Relaxed structures from a DFT study of the reaction In (adatom) + Al (top layer) → In (top layer) + Al (adatom) (an adatom's exchange into the top layer) on clean AlN(10-10)

They can include metastable forms and reference structures, such as a clean host or a free molecule. Learned potentials proposed many of the starting structures, and made any amorphous part.

A slab (Al48H16InN48, net moment 1 μB), relaxed in r2SCAN+rVV10 with the first 48 atoms held:
113
Lattice="12.4152 0 0 0 9.9456 0 0 0 22.5" pbc="T T F"
H 0 4.48 6
H 3.104 4.48 6
H 6.208 4.48 6
H 9.311 4.48 6
H 0 9.453 6
H 3.104 9.453 6
H 6.208 9.453 6
H 9.311 9.453 6
H 0 2.213 6.542
H 3.104 2.213 6.542
H 6.208 2.213 6.542
H 9.311 2.213 6.542
H 0 7.186 6.542
H 3.104 7.186 6.542
H 6.208 7.186 6.542
H 9.311 7.186 6.542
Al 0 0 7.501
Al 3.104 0 7.501
Al 6.208 0 7.501
Al 9.311 0 7.501
N 0 1.898 7.501
N 3.104 1.898 7.501
N 6.208 1.898 7.501
N 9.311 1.898 7.501
Al 0 4.973 7.501
Al 3.104 4.973 7.501
Al 6.208 4.973 7.501
Al 9.311 4.973 7.501
N 0 6.871 7.501
N 3.104 6.871 7.501
N 6.208 6.871 7.501
N 9.311 6.871 7.501
Al 1.552 2.486 8.397
Al 4.656 2.486 8.397
Al 7.76 2.486 8.397
Al 10.863 2.486 8.397
N 1.552 4.385 8.397
N 4.656 4.385 8.397
N 7.76 4.385 8.397
N 10.863 4.385 8.397
Al 1.552 7.459 8.397
Al 4.656 7.459 8.397
Al 7.76 7.459 8.397
Al 10.863 7.459 8.397
N 1.552 9.357 8.397
N 4.656 9.357 8.397
N 7.76 9.357 8.397
N 10.863 9.357 8.397
N 1.549 1.872 10.169
N 4.656 1.872 10.172
N 7.763 1.872 10.169
N 10.863 1.876 10.177
Al 10.863 4.937 10.203
Al 1.553 4.951 10.195
Al 4.656 4.955 10.183
Al 7.758 4.951 10.195
N 4.656 6.85 10.173
N 10.863 6.846 10.178
N 1.561 6.854 10.181
N 7.75 6.854 10.181
Al 1.556 9.902 10.197
Al 4.656 9.905 10.197
Al 7.756 9.902 10.197
Al 10.863 9.908 10.197
Al 0.001 2.479 11.04
Al 3.101 2.483 11.025
Al 6.21 2.483 11.025
Al 9.311 2.479 11.04
Al 0.004 7.451 11.046
Al 9.308 7.45 11.046
N 0.008 4.366 11.1
N 3.117 4.364 11.088
N 6.194 4.364 11.088
N 9.304 4.366 11.099
Al 3.129 7.447 11.096
Al 6.182 7.446 11.096
N 0 9.338 11.089
N 3.11 9.336 11.096
N 6.201 9.336 11.096
N 9.311 9.337 11.089
N 3.051 1.88 12.824
N 6.26 1.88 12.824
N 9.318 1.851 12.875
N 12.409 1.852 12.875
Al 3.076 4.926 12.914
Al 6.235 4.925 12.914
N 3.071 6.802 12.876
N 6.24 6.802 12.876
N 9.327 6.824 12.884
N 12.4 6.824 12.884
Al 3.073 9.922 12.932
Al 6.238 9.922 12.932
Al 9.314 4.932 12.976
Al 12.413 4.932 12.976
Al 0 9.895 12.96
Al 9.311 9.895 12.96
Al 1.532 2.599 13.514
Al 7.779 2.599 13.514
Al 10.863 2.588 13.525
Al 1.548 7.553 13.509
Al 7.763 7.553 13.509
Al 10.863 7.576 13.531
Al 4.655 2.297 13.587
N 10.863 4.334 13.741
N 1.552 9.306 13.727
N 7.76 9.306 13.727
N 10.863 9.325 13.735
N 4.655 4.198 13.822
N 1.561 4.345 13.761
N 7.75 4.345 13.761
N 4.656 9.722 13.828
In 4.656 7.627 14.297
Al 4.655 5.06 15.465
